Relaxed surfaces of InS3Ga2 (Pnnm)

Miller indices refer to the conventional cell with roughly a = 15.2 Å, b = 10.0 Å, c = 3.7 Å. A slab's termination, or an adsorbate's site, needn't be the most stable one. Unless it was free, the lattice is the bulk crystal's, which may come from another functional.

A (110) slab (16 Ga, 8 In and 24 S atoms), relaxed in r2SCAN+rVV10:
48
Lattice="3.6854 0 0 0 17.8448 0 0 0 29.6925" pbc="T T F"
In 0 0.027 7.725
S 1.843 3.788 7.678
S 1.843 16.25 8.013
S 0 13.18 8.102
S 0 6.966 8.224
Ga 0 2.565 8.274
S 1.843 10.032 8.4
Ga 1.843 12.343 9.097
In 1.843 5.788 9.413
Ga 0 9.031 9.383
Ga 1.843 16.567 10.406
S 0 2.372 10.576
S 0 15.294 10.986
Ga 1.843 1.028 11.23
In 1.843 12.177 11.746
Ga 0 8.953 11.821
Ga 1.843 5.712 12.02
S 1.843 7.86 12.855
S 0 10.917 12.98
S 0 4.752 13.075
Ga 0 15.259 13.374
S 1.843 1.391 13.475
S 1.843 13.934 13.726
In 0 17.691 14.317
In 0 5.846 15.376
S 1.843 9.603 15.967
S 1.843 4.301 16.217
Ga 0 8.278 16.318
S 0 0.941 16.617
S 0 12.62 16.712
S 1.843 15.677 16.838
Ga 1.843 17.825 17.673
In 1.843 11.36 17.947
Ga 0 14.584 17.871
Ga 1.843 4.664 18.462
S 0 8.243 18.707
S 0 3.32 19.116
Ga 1.843 6.97 19.286
Ga 0 14.506 20.31
In 1.843 17.749 20.279
Ga 1.843 11.194 20.595
S 1.843 13.505 21.293
Ga 0 3.127 21.418
S 0 16.572 21.468
S 0 10.357 21.591
S 1.843 7.287 21.68
S 1.843 1.904 22.015
In 0 5.665 21.968

A (010) slab (16 Ga, 8 In and 24 S atoms), relaxed in r2SCAN+rVV10:
48
Lattice="3.6854 0 0 0 14.7261 0 0 0 35.6295" pbc="T T F"
S 1.843 0.361 7.084
In 0 1.817 7.829
S 0 12.579 8.957
Ga 1.843 13.909 9.27
Ga 0 3.557 9.754
S 1.843 4.914 9.935
S 1.843 9.797 10.384
Ga 0 10.98 10.87
Ga 1.843 0.627 11.255
S 0 2.114 11.532
S 0 7.13 12.207
In 1.843 5.466 12.503
In 0 12.566 12.99
S 1.843 14.335 13.271
S 1.843 9.553 14.077
Ga 0 8.126 14.301
Ga 1.843 3.947 14.624
S 0 2.582 14.968
S 0 12.249 15.57
Ga 1.843 10.91 15.989
Ga 0 6.744 16.306
S 1.843 5.289 16.529
S 1.843 0.375 17.252
In 0 2.086 17.481
In 1.843 9.449 18.149
S 0 7.738 18.378
S 0 12.652 19.1
Ga 1.843 14.107 19.324
Ga 0 3.547 19.64
S 1.843 4.886 20.059
S 1.843 9.945 20.662
Ga 0 11.31 21.005
Ga 1.843 0.763 21.328
S 0 2.19 21.552
S 0 6.972 22.358
In 1.843 5.202 22.639
In 0 12.829 23.126
S 1.843 14.493 23.422
S 1.843 9.477 24.097
Ga 0 7.99 24.375
Ga 1.843 3.617 24.76
S 0 2.434 25.246
S 0 12.277 25.694
Ga 1.843 10.92 25.875
Ga 0 6.546 26.36
S 1.843 5.216 26.673
In 1.843 9.18 27.801
S 0 7.724 28.546

A (120) slab (24 Ga, 12 In and 36 S atoms), relaxed in r2SCAN+rVV10 with the first 44 atoms held:
72
Lattice="3.6854 0 0 0 31.1289 0 0 0 32.4576" pbc="T T F"
In 0 18.174 11.938
S 1.843 16.492 12.297
Ga 0 28.09 12.333
S 1.843 26.676 12.424
Ga 1.843 12.093 12.481
Ga 1.843 5.103 13.385
S 1.843 21.649 13.443
Ga 0 20.235 13.533
S 1.843 0.704 13.57
In 0 30.151 13.928
Ga 0 8.282 14.108
S 0 3.93 14.18
Ga 1.843 16.226 14.582
S 1.843 6.979 14.78
S 0 14.785 14.85
S 0 24.5 14.882
In 1.843 11.441 15.005
In 1.843 22.951 15.629
S 0 9.892 15.752
S 0 19.607 15.784
S 1.843 27.413 15.855
Ga 1.843 18.166 16.052
Ga 0 26.11 16.526
S 0 30.462 16.454
In 0 4.241 16.706
S 1.843 2.559 17.065
Ga 0 14.157 17.101
S 1.843 12.743 17.191
Ga 1.843 29.289 17.249
S 1.843 7.716 18.211
Ga 1.843 22.299 18.153
Ga 0 6.302 18.301
S 1.843 17.9 18.338
In 0 16.218 18.696
S 0 21.126 18.948
Ga 0 25.478 18.876
Ga 1.843 2.294 19.35
S 1.843 24.175 19.547
S 0 0.852 19.618
S 0 10.567 19.65
In 1.843 28.637 19.773
In 1.843 9.018 20.397
S 0 27.088 20.52
S 1.843 13.48 20.622
S 1.843 30.431 7.413
In 0 0.917 7.635
S 1.843 4.505 8.632
Ga 0 3.174 8.905
Ga 1.843 30.083 9.869
S 0 28.724 9.991
S 0 7.309 10.091
In 1.843 5.858 10.896
S 0 2.434 11.075
S 1.843 10.164 11.088
Ga 1.843 0.948 11.312
S 0 13.182 11.748
Ga 0 8.963 11.776
S 0 5.697 20.577
Ga 1.843 4.304 20.768
Ga 0 12.136 21.301
S 0 16.624 21.29
Ga 0 0.121 21.815
Ga 1.843 15.396 21.891
S 1.843 29.921 22.083
Ga 1.843 8.141 22.911
In 0 2.408 23.038
S 1.843 4.046 23.176
Ga 0 11.35 23.624
S 0 7.15 23.759
In 1.843 14.313 24.244
S 1.843 10.176 24.321
S 0 13.116 25.359

A (100) slab (8 Ga, 4 In and 12 S atoms), relaxed in r2SCAN+rVV10:
24
Lattice="3.6854 0 0 0 10.0786 0 0 0 31.3428" pbc="T T F"
S 1.843 9.701 6.925
Ga 0 9.524 8.151
S 0 1.097 9.884
In 0 7.603 9.996
Ga 1.843 0.924 11.309
S 1.843 6.989 11.627
S 1.843 3.022 12.281
Ga 1.843 9.036 12.749
In 0 2.824 13.992
S 0 8.778 14.187
S 0 5.323 14.511
Ga 0 0.662 15.464
Ga 1.843 5.701 15.878
S 1.843 0.283 16.832
S 1.843 3.738 17.156
In 1.843 7.864 17.351
Ga 0 3.997 18.594
S 0 8.061 19.061
S 0 1.95 19.716
Ga 0 5.964 20.034
In 1.843 2.563 21.347
S 1.843 6.136 21.459
Ga 1.843 4.485 23.192
S 0 4.662 24.418
